Relaxed surfaces of TiTa2Re2 (I4/mmm)

Miller indices refer to the conventional cell with roughly a = 3.2 Å, c = 16.0 Å. A slab's termination, or an adsorbate's site, needn't be the most stable one. Unless it was free, the lattice is the bulk crystal's, which may come from another functional.

A (110) slab (12 Re, 12 Ta and 6 Ti atoms), relaxed in PBEsol:
30
Lattice="4.4585 0 0 -2.2292 7.9362 0 0 0 26.0462" pbc="T T F"
Ti 0 0 7.549
Re 2.23 1.565 7.545
Ta 0 3.02 7.467
Ta 2.23 4.916 7.467
Re -0.001 6.372 7.545
Ti 2.229 0 9.704
Re 0 1.565 9.682
Ta 2.229 3.093 9.661
Ta 0 4.843 9.661
Re 2.229 6.371 9.682
Ti 0 0 11.927
Re 2.23 1.558 11.905
Ta 0 3.079 11.91
Ta 2.229 4.857 11.91
Re 0 6.378 11.905
Ti 2.229 0 14.119
Re 0 1.558 14.142
Ta 2.229 3.079 14.136
Ta 0 4.857 14.136
Re 2.229 6.378 14.142
Ti 0 0 16.342
Re 2.23 1.565 16.364
Ta 0 3.093 16.385
Ta 2.229 4.843 16.385
Re 0 6.371 16.364
Ti 2.229 0 18.497
Re 0.001 1.565 18.501
Re 2.229 6.372 18.501
Ta 2.229 3.02 18.579
Ta 0 4.916 18.579

A (001) slab (4 Re, 4 Ta and 2 Ti atoms), relaxed in PBEsol:
10
Lattice="3.1526 0 0 0 3.1526 0 0 0 28.9816" pbc="T T F"
Ta 0 0 7.525
Re 1.576 1.576 8.935
Ti 0 0 10.537
Re 1.576 1.576 12.074
Ta 0 0 13.599
Ta 1.576 1.576 15.382
Re 0 0 16.907
Ti 1.576 1.576 18.445
Re 0 0 20.047
Ta 1.576 1.576 21.457

A (105) slab (12 Re, 12 Ta and 6 Ti atoms), relaxed in PBEsol:
30
Lattice="3.1526 0 0 -1.5763 11.1849 0 0 0 26.2281" pbc="T T F"
Ta 0 2.159 7.453
Re 1.576 0.067 7.614
Ta 1.576 4.637 7.579
Re 0 6.734 7.644
Ti 1.576 8.887 7.618
Re 0 8.942 9.744
Ta 1.576 11.165 9.697
Ta 1.576 2.357 9.788
Re 0 4.536 9.762
Ti 1.576 6.716 9.805
Ta 1.576 8.923 11.937
Re 0 2.312 12
Ti 1.576 4.509 12.014
Re 0 6.721 11.989
Ta 1.576 0.121 12.058
Re 0 0.098 14.239
Ti 1.576 2.31 14.214
Re 0 4.507 14.229
Ta 1.576 6.699 14.17
Ta 0 9.081 14.291
Ti 1.576 0.104 16.423
Ta 1.576 4.462 16.44
Re 0 2.283 16.467
Ta 0 6.839 16.531
Re 1.576 9.063 16.484
Re 0 0.085 18.584
Ta 1.576 2.182 18.649
Re 1.576 6.752 18.614
Ti 0.001 9.117 18.61
Ta 0 4.66 18.775

A (103) slab (24 Re, 24 Ta and 12 Ti atoms), relaxed in PBEsol:
60
Lattice="3.1526 0 0 0 18.4766 0 0 0 31.1496" pbc="T T F"
Ti 0 18.301 7.66
Re 1.576 16.352 8.137
Re 0 7.228 8.376
Ta 1.576 5.17 8.556
Ta 0 14.273 8.566
Ta 0 2.729 8.987
Ta 1.576 11.829 8.987
Re 1.576 0.563 9.583
Re 0 9.795 9.589
Ti 0 16.852 10.24
Ti 1.576 7.618 10.319
Re 0 5.489 10.742
Re 1.576 14.702 10.697
Ta 1.576 3.384 11.243
Ta 0 12.588 11.223
Ta 0 1.053 11.724
Ta 1.576 10.28 11.707
Re 1.576 17.397 12.319
Re 0 8.162 12.378
Ti 1.576 5.99 12.923
Ti 0 15.23 12.873
Re 0 3.859 13.414
Re 1.576 13.102 13.39
Ta 1.576 1.762 13.994
Ta 0 11.002 13.976
Ta 0 17.895 14.437
Ta 1.576 8.66 14.458
Re 0 6.528 15.046
Re 1.576 15.776 15.01
Ti 1.576 4.392 15.597
Ti 0 13.64 15.552
Re 0 2.257 16.14
Re 1.576 11.504 16.104
Ta 1.576 0.138 16.713
Ta 0 9.372 16.692
Ta 1.576 7.031 17.173
Ta 0 16.27 17.155
Re 1.576 14.173 17.735
Re 0 4.931 17.759
Ti 0 12.042 18.227
Ti 1.576 2.803 18.277
Re 0 0.636 18.83
Re 1.576 9.87 18.771
Ta 0 7.752 19.442
Ta 1.576 16.979 19.426
Ta 1.576 5.444 19.927
Ta 0 14.648 19.906
Re 1.576 12.543 20.408
Re 0 3.331 20.452
Ti 0 10.414 20.831
Ti 1.576 1.181 20.909
Re 1.576 8.237 21.56
Re 0 17.47 21.567
Ta 0 6.203 22.163
Ta 1.576 15.304 22.163
Ta 1.576 3.759 22.583
Ta 0 12.862 22.593
Re 1.576 10.804 22.773
Re 0 1.68 23.013
Ti 1.576 18.208 23.489

A (107) slab (12 Re, 12 Ta and 6 Ti atoms), relaxed in PBEsol:
30
Lattice="3.1526 0 0 -1.5763 13.5918 0 0 0 25.4114" pbc="T T F"
Ta 0 7.65 7.572
Re 1.576 9.621 7.895
Ti 0 11.767 8.194
Re 0 0.434 8.553
Ta 1.576 2.519 8.716
Ta 0 4.913 9.238
Re 1.576 7.087 9.609
Ti 0 9.247 10.041
Re 1.576 11.446 10.321
Ta 1.576 0.045 10.615
Ta 0 2.379 11.066
Re 1.576 4.536 11.39
Ti 0 6.697 11.814
Re 1.576 8.873 12.181
Ta 0 11.061 12.467
Ta 1.576 13.388 12.945
Re 1.576 1.985 13.231
Ti 0 4.161 13.597
Re 1.576 6.321 14.021
Ta 0 8.478 14.345
Ta 1.576 10.813 14.796
Re 0 13.003 15.09
Ti 0 1.61 15.37
Re 1.576 3.771 15.803
Ta 0 5.945 16.173
Ta 1.576 8.339 16.695
Re 0 10.424 16.859
Ti 1.576 12.683 17.217
Re 1.576 1.237 17.517
Ta 0 3.208 17.84
